Relaxed point defects in Al2SnO5 (Cmcm)

Each is one defect in a periodic cell, named by the atoms that it adds and removes. Nearby atoms may have rearranged, and its site needn't be the most stable one. Unless it was free, the lattice is the bulk crystal's, which may come from another functional.

Ni in place of one Sn atom (Al20NiO50Sn9, charge -2, atomic moments summing to 2 μB), loosely relaxed in r2SCAN:
80
Lattice="0 -9.5708 0 0 0 10.0575 -9.0923 -4.7854 0" pbc="T T T"
Al -3.65 -8.264 0.53
Al -5.443 -3.478 0.53
Al -0.001 -8.336 0.578
Al -7.316 -8.242 0.583
O -5.456 -7.743 0.627
Al -1.777 -3.457 0.58
O -3.636 -2.958 0.628
O -0.001 -3.001 0.557
O -7.264 -12.54 0.664
O -1.829 -7.753 0.664
O -7.275 -9.991 1.104
O -3.672 -9.98 1.1
O -5.421 -5.195 1.1
O -1.816 -5.205 1.102
O -0.001 -0.432 1.139
O -5.427 -12.217 2.514
Sn -7.263 -11.365 2.513
Sn -3.58 -11.357 2.511
O -7.272 -7.486 2.512
O -3.665 -7.432 2.514
O 0.001 -7.437 2.507
Sn -5.513 -6.572 2.512
Sn -1.829 -6.579 2.513
O -1.819 -2.7 2.511
Ni -0.003 -1.788 2.52
O -7.277 -9.991 3.921
O -3.673 -9.979 3.921
O -5.419 -5.194 3.921
O -1.814 -5.205 3.922
O -0.001 -0.432 3.901
O -7.266 -12.54 4.361
Al -7.315 -8.241 4.442
O -1.827 -7.753 4.361
O -5.455 -7.743 4.396
Al -1.778 -3.456 4.445
O -3.637 -2.959 4.395
Al -3.65 -8.263 4.491
Al -0.001 -8.337 4.462
Al -5.443 -3.477 4.49
O -0.001 -3 4.466
Al -3.635 -10.878 5.55
Al -5.458 -6.093 5.549
Al 0 -1.327 5.455
Al -7.285 -10.856 5.556
Al -1.807 -6.071 5.557
O -5.464 -11.382 5.691
O -7.256 -6.578 5.693
O -3.628 -6.596 5.691
O 0.001 -6.593 5.695
O -1.837 -1.792 5.694
O -3.638 -9.153 6.129
O 0 -9.167 6.127
O -7.242 -9.144 6.122
O -5.455 -4.367 6.127
O -1.85 -4.358 6.123
O -7.278 -11.704 7.542
Sn -7.28 -7.774 7.541
Sn -3.639 -7.781 7.54
Sn -0.002 -7.815 7.547
O -9.091 -6.933 7.523
O -5.448 -6.907 7.545
O -1.816 -6.919 7.541
Sn -5.454 -2.995 7.54
Sn -1.81 -2.988 7.541
O -3.644 -2.123 7.544
O -3.637 -9.154 8.951
O 0 -9.166 8.969
O -7.243 -9.143 8.96
O -5.456 -4.368 8.952
O -1.849 -4.358 8.959
O -5.464 -11.383 9.392
O -7.262 -6.577 9.387
O -3.628 -6.597 9.391
O 0.001 -6.589 9.386
O -1.83 -1.791 9.385
Al -7.284 -10.856 9.526
Al -3.634 -10.879 9.528
Al -5.459 -6.094 9.529
Al -1.808 -6.071 9.525
Al 0 -1.322 9.644

Ni in place of one Sn atom (Al20NiO50Sn9), loosely relaxed in r2SCAN:
80
Lattice="0 -9.5708 0 0 0 10.0575 -9.0923 -4.7854 0" pbc="T T T"
Al -3.647 -8.261 0.525
Al -5.446 -3.476 0.524
Al 0 -8.325 0.607
Al -7.267 -8.241 0.592
Al -1.826 -3.454 0.592
O -7.263 -12.553 0.684
O -1.83 -7.767 0.683
O -5.447 -7.741 0.68
O -3.646 -2.956 0.679
O 0 -2.99 0.826
O -7.251 -9.984 1.117
O -3.686 -9.964 1.097
O -5.408 -5.178 1.098
O -1.841 -5.198 1.116
O -0.001 -0.533 1.161
Sn -7.263 -11.362 2.518
Sn -3.625 -11.308 2.52
O -0.002 -7.471 2.5
O -7.31 -7.307 2.489
Sn -1.832 -6.575 2.518
Sn -5.466 -6.522 2.521
O -1.785 -2.524 2.486
Ni -0.002 -1.874 2.48
O -5.435 -12.213 2.553
O -3.657 -7.428 2.552
O -0.002 -0.504 3.788
O -7.27 -9.981 3.917
O -3.658 -9.967 3.945
O -5.435 -5.182 3.946
O -1.822 -5.196 3.918
O -0.001 -2.973 4.165
O -7.281 -12.548 4.347
O -1.813 -7.763 4.349
Al 0 -8.313 4.398
Al -7.288 -8.249 4.449
O -5.48 -7.739 4.374
O -3.613 -2.954 4.375
Al -3.647 -8.248 4.491
Al -5.446 -3.463 4.491
Al -1.806 -3.464 4.451
Al -0.001 -1.303 5.405
Al -7.299 -10.871 5.554
Al -3.62 -10.87 5.567
Al -5.473 -6.085 5.567
Al -1.794 -6.085 5.553
O -5.463 -11.379 5.686
O -7.331 -6.62 5.663
O -3.63 -6.594 5.688
O -0.001 -6.617 5.688
O -1.764 -1.836 5.664
O -0.001 -9.186 6.047
O -7.343 -9.14 6.109
O -3.621 -9.147 6.132
O -5.471 -4.362 6.131
O -1.75 -4.356 6.11
O -7.29 -11.714 7.541
Sn -3.644 -7.771 7.539
Sn 0 -7.844 7.529
O -5.481 -6.911 7.509
O -1.804 -6.931 7.542
Sn -5.454 -2.986 7.538
O -3.614 -2.127 7.511
Sn -7.293 -7.797 7.551
Sn -1.799 -3.012 7.551
O 0 -2.139 7.674
O -3.633 -9.151 8.948
O -5.462 -4.366 8.948
O 0 -9.181 9.008
O -7.312 -9.143 8.988
O -1.78 -4.358 8.988
O -5.457 -11.386 9.384
O -7.269 -6.618 9.446
O -3.637 -6.598 9.383
O 0 -6.625 9.412
O -1.824 -1.832 9.445
Al -7.294 -10.87 9.538
Al -3.633 -10.864 9.539
Al -5.46 -6.078 9.541
Al -1.799 -6.086 9.537
Al -0.001 -1.339 9.572

Ni in place of one Sn atom (Al20NiO50Sn9, charge +2, atomic moments summing to 1.8 μB), loosely relaxed in r2SCAN:
80
Lattice="0 -9.5708 0 0 0 10.0575 -9.0923 -4.7854 0" pbc="T T T"
Al 0 -8.087 0.451
Al -7.235 -8.264 0.57
Al -3.628 -8.255 0.564
Al -5.465 -3.469 0.566
Al -1.857 -3.481 0.571
O -7.303 -12.527 0.687
O -5.451 -7.738 0.673
O -1.79 -7.744 0.688
O -3.641 -2.954 0.673
O -0.001 -2.93 0.692
O -7.316 -9.983 1.116
O -3.604 -9.979 1.121
O -5.489 -5.192 1.122
O -1.774 -5.2 1.115
O -9.083 -5.07 1.182
O -5.437 -12.214 2.514
Sn -7.241 -11.329 2.541
Sn -3.598 -11.347 2.53
O -7.283 -7.571 2.536
O -3.657 -7.429 2.515
Sn -5.495 -6.561 2.53
Sn -1.853 -6.546 2.54
O -1.812 -2.789 2.538
Ni -0.001 -2.557 2.532
O -0.009 -0.637 2.456
O 0 -7.399 2.623
O -3.604 -9.978 3.942
O -5.491 -5.191 3.942
O -7.31 -9.975 3.971
O -1.783 -5.192 3.971
O -7.27 -12.535 4.369
O -5.453 -7.737 4.38
O -1.824 -7.75 4.369
O -3.642 -2.953 4.381
O 0 -2.83 4.394
Al -3.639 -8.257 4.505
Al -7.228 -8.25 4.508
Al -0.001 -7.985 4.491
Al -5.455 -3.471 4.507
Al -1.866 -3.466 4.506
Al -7.242 -10.845 5.614
Al -3.647 -10.845 5.581
Al -5.447 -6.058 5.58
Al -1.852 -6.062 5.613
O -5.452 -11.365 5.708
O -7.27 -6.589 5.732
O -3.643 -6.58 5.708
O 0 -6.587 5.706
O -1.823 -1.804 5.731
O -0.001 -9.224 5.847
Al -0.001 -1.445 5.766
O -3.651 -9.133 6.143
O -5.445 -4.347 6.145
O -1.809 -4.342 6.149
O -7.286 -9.126 6.15
O -7.307 -11.75 7.508
Sn -0.006 -7.89 7.471
O -1.789 -6.965 7.507
Sn -7.218 -7.791 7.581
Sn -3.633 -7.779 7.567
O -5.44 -6.874 7.592
Sn -5.454 -2.991 7.567
Sn -1.876 -3.007 7.579
O -3.651 -2.087 7.59
O -0.001 -2.135 7.55
O -0.001 -9.2 8.99
O -7.288 -9.143 8.987
O -3.63 -9.138 8.984
O -5.464 -4.351 8.984
O -1.806 -4.359 8.987
O -5.482 -11.37 9.414
O -7.291 -6.592 9.427
O -3.611 -6.585 9.415
O 0 -6.605 9.371
O -1.801 -1.808 9.428
Al -7.278 -10.858 9.539
Al -3.652 -10.854 9.542
Al -5.44 -6.067 9.543
Al -1.815 -6.075 9.538
Al 0 -1.389 9.49

Ni in place of one Sn atom (Al20NiO50Sn9, charge +4), loosely relaxed in r2SCAN:
80
Lattice="0 -9.5708 0 0 0 10.0575 -9.0923 -4.7854 0" pbc="T T T"
Al -0.002 -8.123 0.427
Al -7.24 -8.282 0.569
Al -3.634 -8.251 0.577
Al -5.462 -3.479 0.585
Al -1.855 -3.494 0.569
O -7.3 -12.572 0.692
O -5.462 -7.76 0.701
O -1.785 -7.788 0.698
O -9.091 -7.72 0.727
O -3.639 -2.963 0.688
O -7.331 -10.013 1.094
O -3.584 -9.984 1.112
O -5.477 -5.205 1.117
O -1.773 -5.222 1.1
O -9.029 -5.106 1.141
O -0.019 -0.731 2.425
O -5.449 -12.216 2.517
Sn -3.603 -11.355 2.528
Sn -7.254 -11.328 2.544
O -7.319 -7.58 2.545
O -3.644 -7.431 2.521
Sn -5.49 -6.572 2.527
Sn -1.836 -6.547 2.541
O -1.78 -2.793 2.523
Ni -0.002 -2.5 2.524
O -9.09 -12.222 2.647
O -3.583 -9.982 3.934
O -5.519 -5.194 3.934
O -7.307 -9.97 3.966
O -1.771 -5.186 3.963
O -7.259 -12.516 4.402
O -5.453 -7.742 4.36
O -1.837 -7.73 4.399
O -3.639 -2.962 4.355
O -0.006 -2.793 4.362
Al -7.229 -8.253 4.515
Al -3.638 -8.259 4.476
Al -0.001 -7.979 4.506
Al -5.454 -3.469 4.48
Al -1.869 -3.472 4.521
Al -7.239 -10.847 5.609
Al -3.638 -10.829 5.575
Al -1.855 -6.058 5.606
Al -5.457 -6.042 5.574
O -5.43 -11.349 5.721
O -7.269 -6.591 5.73
O -3.663 -6.56 5.723
O -0.003 -6.576 5.727
O -1.828 -1.806 5.731
O -0.003 -9.213 5.848
Al -0.002 -1.418 5.785
O -7.296 -9.123 6.144
O -3.664 -9.118 6.13
O -5.437 -4.332 6.134
O -1.807 -4.339 6.148
O -7.296 -11.725 7.532
Sn -0.001 -7.867 7.467
O -1.803 -6.944 7.536
Sn -7.232 -7.785 7.571
Sn -3.649 -7.77 7.561
O -5.452 -6.864 7.631
Sn -5.449 -2.983 7.565
Sn -1.86 -3.004 7.576
O -3.639 -2.082 7.635
O -0.001 -2.117 7.574
O -0.003 -9.191 8.961
O -7.324 -9.128 8.986
O -3.671 -9.132 8.984
O -5.433 -4.344 8.988
O -1.784 -4.347 8.991
O -5.49 -11.359 9.426
O -3.606 -6.595 9.445
O -0.003 -6.621 9.373
Al -9.09 -6.149 9.447
Al -7.287 -10.851 9.493
Al -3.647 -10.858 9.526
O -7.292 -6.59 9.453
Al -5.446 -6.069 9.532
Al -1.809 -6.067 9.503
O -1.795 -1.803 9.454

Ni in place of one Sn atom (Al20NiO50Sn9, charge -4), loosely relaxed in r2SCAN:
80
Lattice="0 -9.5708 0 0 0 10.0575 -9.0923 -4.7854 0" pbc="T T T"
Al -7.284 -8.287 0.531
Al -0.023 -8.247 0.495
Al -3.669 -8.22 0.597
Al -5.446 -3.471 0.569
O -3.614 -2.912 0.611
O -7.26 -12.55 0.685
O -5.519 -7.774 0.747
O -1.854 -7.805 0.744
O -9.016 -7.615 0.658
Al -1.743 -3.432 0.749
O -7.305 -10.001 1.095
O -3.716 -9.971 1.131
O -0.267 -0.358 1.051
O -5.473 -5.191 1.175
O -1.801 -5.198 1.166
Ni -8.682 -6.374 2.153
O -9.046 -12.206 2.51
O -5.407 -12.229 2.458
Sn -7.233 -11.361 2.522
Sn -3.566 -11.365 2.524
O -3.723 -7.399 2.518
Sn -5.592 -6.607 2.583
Sn -1.835 -6.635 2.552
O -1.854 -2.795 2.558
O -7.332 -7.609 2.701
O -8.779 -5.323 3.652
O -3.797 -10.027 3.935
O -7.31 -10.059 3.99
O -5.41 -5.228 3.986
O -1.807 -5.25 3.992
O -1.798 -8.087 4.086
Al -9.055 -13.205 4.265
O -7.25 -12.577 4.338
O -5.446 -7.793 4.426
Al -1.768 -3.45 4.395
O -3.664 -2.957 4.431
Al -7.323 -8.319 4.506
Al -3.617 -8.302 4.476
Al -5.452 -3.522 4.578
O -0.004 -3.082 4.613
Al -9.016 -6.169 5.243
O -3.5 -6.679 5.536
Al -7.404 -10.959 5.646
Al -3.67 -10.905 5.583
O -0.146 -6.644 5.644
Al -5.365 -6.187 5.611
O -5.531 -11.446 5.738
O -7.217 -6.65 5.73
O -1.799 -1.669 5.675
Al -1.833 -5.88 5.757
O -8.901 -14.07 5.876
O -3.719 -9.185 6.121
O -1.917 -4.163 6.115
O -7.268 -9.22 6.181
O -5.408 -4.437 6.192
Sn -0.405 -8.141 7.407
O -7.455 -11.824 7.515
Sn -7.189 -7.775 7.541
Sn -3.341 -7.837 7.547
O -5.276 -7.001 7.458
O -3.7 -2.131 7.519
O -2.087 -6.212 7.627
Sn -5.562 -3.011 7.57
Sn -1.8 -2.858 7.58
O -9.027 -6.953 7.741
O -8.752 -13.958 8.956
O -7.31 -9.176 8.958
O -3.809 -9.108 9.007
O -5.386 -4.373 9.002
O -1.724 -4.153 9.107
O -1.856 -1.593 9.3
O -5.521 -11.383 9.37
O -7.149 -6.609 9.37
Al -7.392 -10.921 9.489
Al -3.674 -10.835 9.535
O -0.083 -6.598 9.529
Al -9.073 -6.064 9.527
Al -1.834 -5.926 9.487
O -3.644 -6.584 9.601
Al -5.4 -6.083 9.604

Ni in place of one Sn atom (Al20NiO50Sn9, charge -3, atomic moments summing to 2.7 μB), loosely relaxed in r2SCAN:
80
Lattice="0 -9.5708 0 0 0 10.0575 -9.0923 -4.7854 0" pbc="T T T"
Al -3.648 -8.262 0.53
Al -5.444 -3.477 0.53
O -7.267 -12.548 0.649
Al -0.001 -8.337 0.576
Al -7.315 -8.242 0.582
O -1.827 -7.762 0.649
O -5.459 -7.749 0.625
Al -1.777 -3.456 0.584
O -3.634 -2.964 0.623
O 0 -3.003 0.559
O -7.274 -9.99 1.102
O -3.664 -9.98 1.101
O -5.426 -5.194 1.101
O -1.813 -5.204 1.102
O 0.001 -0.435 1.141
O -9.091 -12.253 2.51
O -5.426 -12.241 2.513
Sn -7.267 -11.368 2.513
Sn -3.581 -11.358 2.512
O -7.276 -7.493 2.512
O -3.665 -7.454 2.512
Ni -9.089 -6.577 2.522
Sn -5.511 -6.574 2.511
Sn -1.824 -6.584 2.513
O -1.817 -2.711 2.512
O -7.278 -9.989 3.922
O -3.666 -9.979 3.92
O -5.426 -5.193 3.919
O -1.815 -5.203 3.922
O -0.002 -0.435 3.899
O -7.266 -12.548 4.376
Al -7.315 -8.241 4.443
O -1.826 -7.762 4.376
O -5.457 -7.75 4.397
Al -1.778 -3.456 4.441
O -3.635 -2.964 4.4
Al -3.649 -8.263 4.492
Al 0 -8.337 4.46
Al -5.444 -3.477 4.491
O 0 -3.002 4.464
Al -3.634 -10.878 5.548
Al -5.458 -6.092 5.547
Al 0 -1.325 5.455
Al -7.285 -10.86 5.555
Al -1.808 -6.073 5.555
O -5.461 -11.378 5.668
O -7.258 -6.576 5.673
O -3.632 -6.593 5.662
O 0 -6.586 5.672
O -1.834 -1.79 5.677
O -9.091 -13.954 6.123
O -3.644 -9.156 6.124
O -7.245 -9.145 6.119
O -5.449 -4.37 6.124
O -1.848 -4.359 6.119
O -7.281 -11.671 7.542
Sn -7.28 -7.773 7.54
Sn -3.632 -7.781 7.54
Sn -0.004 -7.81 7.546
O -9.091 -6.916 7.521
O -5.448 -6.88 7.544
O -1.815 -6.881 7.541
Sn -5.463 -2.993 7.54
Sn -1.809 -2.987 7.54
O -3.644 -2.1 7.545
O -3.644 -9.155 8.957
O -0.001 -9.169 8.971
O -7.248 -9.143 8.964
O -5.452 -4.369 8.956
O -1.849 -4.357 8.965
O -5.462 -11.379 9.416
O -7.264 -6.575 9.406
O -3.631 -6.593 9.421
O 0 -6.583 9.409
O -1.828 -1.789 9.404
Al -7.284 -10.859 9.528
Al -3.632 -10.88 9.532
Al -5.46 -6.093 9.531
Al -1.809 -6.073 9.528
Al 0 -1.322 9.645

Ni in place of one Sn atom (Al20NiO50Sn9, charge -1, atomic moments summing to 2.9 μB), loosely relaxed in r2SCAN:
80
Lattice="0 -9.5708 0 0 0 10.0575 -9.0923 -4.7854 0" pbc="T T T"
Al -3.653 -8.261 0.547
Al -5.439 -3.475 0.547
Al -7.322 -8.252 0.563
Al -0.001 -8.307 0.57
Al -1.77 -3.467 0.563
O 0 -2.972 0.567
O -7.27 -12.548 0.669
O -5.481 -7.754 0.677
O -1.823 -7.762 0.668
O -3.611 -2.969 0.676
O -7.294 -9.99 1.103
O -3.646 -9.983 1.106
O -5.447 -5.196 1.106
O -1.798 -5.204 1.103
O 0 -0.448 1.154
O -5.429 -12.207 2.51
Sn -7.267 -11.362 2.513
Sn -3.562 -11.365 2.511
O 0 -7.451 2.513
O -7.369 -7.435 2.514
O -3.663 -7.421 2.51
Sn -5.531 -6.578 2.511
Sn -1.825 -6.577 2.513
O -1.723 -2.65 2.513
Ni 0 -1.729 2.518
O -7.294 -9.99 3.922
O -3.648 -9.982 3.917
O -5.443 -5.196 3.916
O -1.798 -5.204 3.922
O -0.001 -0.452 3.882
O -5.478 -7.755 4.345
O -3.614 -2.97 4.345
O -7.269 -12.549 4.356
O -1.824 -7.762 4.357
Al -7.321 -8.251 4.462
Al -3.654 -8.262 4.477
Al -0.001 -8.309 4.46
Al -5.439 -3.475 4.478
Al -1.772 -3.466 4.463
O 0 -2.974 4.462
Al -3.635 -10.867 5.548
Al -5.458 -6.081 5.548
Al 0 -1.337 5.496
Al -7.279 -10.865 5.555
Al -1.814 -6.08 5.556
O -5.453 -11.391 5.671
O -7.254 -6.58 5.694
O -3.64 -6.605 5.671
O 0 -6.609 5.696
O -1.838 -1.795 5.695
O 0 -9.174 6.107
O -7.246 -9.149 6.124
O -3.659 -9.147 6.12
O -5.434 -4.362 6.12
O -1.847 -4.363 6.124
O -7.274 -11.712 7.542
Sn -7.274 -7.778 7.541
Sn -3.642 -7.785 7.541
Sn -0.002 -7.823 7.543
O -5.447 -6.9 7.545
O -1.821 -6.926 7.541
Sn -5.451 -3 7.541
Sn -1.816 -2.992 7.541
O -3.645 -2.116 7.546
O 0.001 -2.144 7.523
O 0 -9.174 8.98
O -7.251 -9.148 8.958
O -3.657 -9.147 8.961
O -5.435 -4.362 8.961
O -1.84 -4.363 8.958
O -5.454 -11.391 9.413
O -7.262 -6.579 9.385
O -3.639 -6.605 9.413
O 0 -6.608 9.386
O -1.831 -1.794 9.385
Al -7.279 -10.865 9.528
Al -3.633 -10.868 9.531
Al -5.46 -6.082 9.531
Al -1.814 -6.08 9.527
Al 0 -1.331 9.603

Ni in place of one Sn atom (Al20NiO50Sn9, charge +1, atomic moments summing to 0.9 μB), loosely relaxed in r2SCAN:
80
Lattice="0 -9.5708 0 0 0 10.0575 -9.0923 -4.7854 0" pbc="T T T"
Al -3.649 -8.257 0.545
Al -5.445 -3.47 0.541
Al -7.265 -8.253 0.578
Al -0.001 -8.254 0.579
Al -1.822 -3.462 0.585
O -7.267 -12.558 0.682
O -1.828 -7.771 0.681
O -5.464 -7.748 0.711
O -3.63 -2.966 0.709
O -9.088 -7.756 0.816
O -7.263 -9.986 1.108
O -3.662 -9.967 1.104
O -5.437 -5.181 1.104
O -1.829 -5.2 1.111
O -9.091 -5.323 1.178
O -5.442 -12.213 2.543
Sn -7.265 -11.356 2.514
Sn -3.628 -11.313 2.524
O 0.001 -7.467 2.498
O -3.651 -7.425 2.538
O -7.341 -7.327 2.505
Sn -1.826 -6.571 2.517
Sn -5.468 -6.527 2.525
O -1.751 -2.539 2.482
Ni 0 -1.842 2.479
O -0.006 -0.511 3.787
O -7.281 -9.979 3.916
O -3.638 -9.97 3.947
O -5.451 -5.184 3.947
O -1.812 -5.194 3.92
O -0.005 -2.952 4.175
O -7.285 -12.551 4.348
O -1.811 -7.762 4.349
O -5.481 -7.745 4.35
O -3.607 -2.961 4.348
Al -0.002 -8.273 4.42
Al -7.284 -8.252 4.451
Al -3.642 -8.25 4.49
Al -5.451 -3.462 4.489
Al -1.811 -3.471 4.462
Al -0.003 -1.307 5.443
Al -7.292 -10.865 5.551
Al -3.622 -10.859 5.573
Al -5.471 -6.073 5.573
Al -1.802 -6.083 5.555
O -5.459 -11.382 5.68
O -7.326 -6.616 5.658
O -3.635 -6.594 5.682
O 0 -6.622 5.689
O -1.77 -1.832 5.666
O 0.001 -9.181 6.046
O -7.346 -9.137 6.106
O -3.635 -9.14 6.133
O -5.462 -4.353 6.132
O -1.751 -4.354 6.113
Sn -7.289 -7.795 7.544
Sn -3.648 -7.769 7.545
Sn -0.005 -7.834 7.532
O -5.482 -6.898 7.513
Sn -5.446 -2.984 7.544
Sn -1.804 -3.008 7.548
O -3.611 -2.112 7.52
O -7.287 -11.711 7.556
O -1.811 -6.924 7.555
O 0 -2.127 7.651
O -9.091 -13.963 9.021
O -7.316 -9.139 8.98
O -3.648 -9.14 8.96
O -5.444 -4.356 8.958
O -1.773 -4.352 8.985
O -5.447 -11.386 9.401
O -7.273 -6.611 9.446
O -3.649 -6.595 9.401
O 0 -6.627 9.417
O -1.817 -1.823 9.45
Al -7.284 -10.87 9.527
Al -3.633 -10.851 9.538
Al -9.091 -6.127 9.531
Al -5.463 -6.064 9.54
Al -1.809 -6.083 9.53

Ni in place of one Sn atom (Al20NiO50Sn9, charge +3, atomic moments summing to 2.7 μB), loosely relaxed in r2SCAN:
80
Lattice="0 -9.5708 0 0 0 10.0575 -9.0923 -4.7854 0" pbc="T T T"
Al -0.001 -8.081 0.433
Al -7.215 -8.275 0.571
Al -3.625 -8.254 0.57
Al -5.471 -3.467 0.572
Al -1.877 -3.486 0.576
O -7.308 -12.531 0.689
O -5.449 -7.734 0.66
O -1.787 -7.743 0.691
O -3.645 -2.95 0.661
O -9.087 -7.782 0.758
O -7.3 -9.991 1.11
O -3.609 -9.977 1.121
O -5.479 -5.193 1.118
O -1.774 -5.203 1.117
O -9.091 -5.079 1.173
O -0.009 -0.646 2.428
O -5.438 -12.221 2.511
Sn -7.248 -11.342 2.538
Sn -3.603 -11.34 2.531
O -7.284 -7.581 2.537
Ni -9.09 -7.366 2.542
O -3.657 -7.434 2.511
Sn -5.491 -6.553 2.53
Sn -1.846 -6.553 2.542
O -1.808 -2.795 2.538
O -0.001 -7.408 2.638
O -3.602 -9.976 3.946
O -5.486 -5.191 3.945
O -7.297 -9.981 3.961
O -1.794 -5.191 3.966
O -7.26 -12.536 4.378
O -5.454 -7.732 4.385
O -1.835 -7.744 4.379
O -9.089 -7.638 4.368
O -3.644 -2.951 4.385
Al -7.219 -8.265 4.501
Al -3.643 -8.258 4.504
Al -0.001 -7.983 4.489
Al -5.453 -3.47 4.503
Al -1.876 -3.47 4.508
Al -7.239 -10.85 5.606
Al -3.646 -10.84 5.58
Al -5.45 -6.057 5.578
Al -1.853 -6.065 5.613
O -9.091 -11.362 5.696
O -5.443 -11.363 5.723
O -7.283 -6.586 5.726
O -3.651 -6.571 5.722
O -1.814 -1.809 5.717
Al -0.003 -1.423 5.784
O -0.005 -9.212 5.852
O -7.29 -9.131 6.142
O -3.659 -9.131 6.146
O -5.443 -4.347 6.147
O -1.8 -4.347 6.146
O -7.304 -11.733 7.517
Sn -0.001 -7.86 7.453
O -1.79 -6.948 7.509
Sn -7.234 -7.803 7.573
Sn -3.64 -7.774 7.57
O -5.461 -6.874 7.613
Sn -5.453 -2.988 7.569
Sn -1.862 -3.02 7.578
O -3.631 -2.088 7.613
O -0.003 -2.119 7.563
O -0.004 -9.17 8.969
O -7.294 -9.139 8.988
O -3.606 -9.139 8.987
O -5.485 -4.351 8.987
O -1.804 -4.356 8.993
O -5.482 -11.365 9.413
O -3.608 -6.583 9.416
O -0.002 -6.588 9.37
Al -0.003 -1.34 9.417
Al -7.281 -10.86 9.52
Al -3.651 -10.858 9.547
O -7.325 -6.597 9.452
Al -5.438 -6.069 9.542
Al -1.813 -6.073 9.529
O -1.769 -1.818 9.46
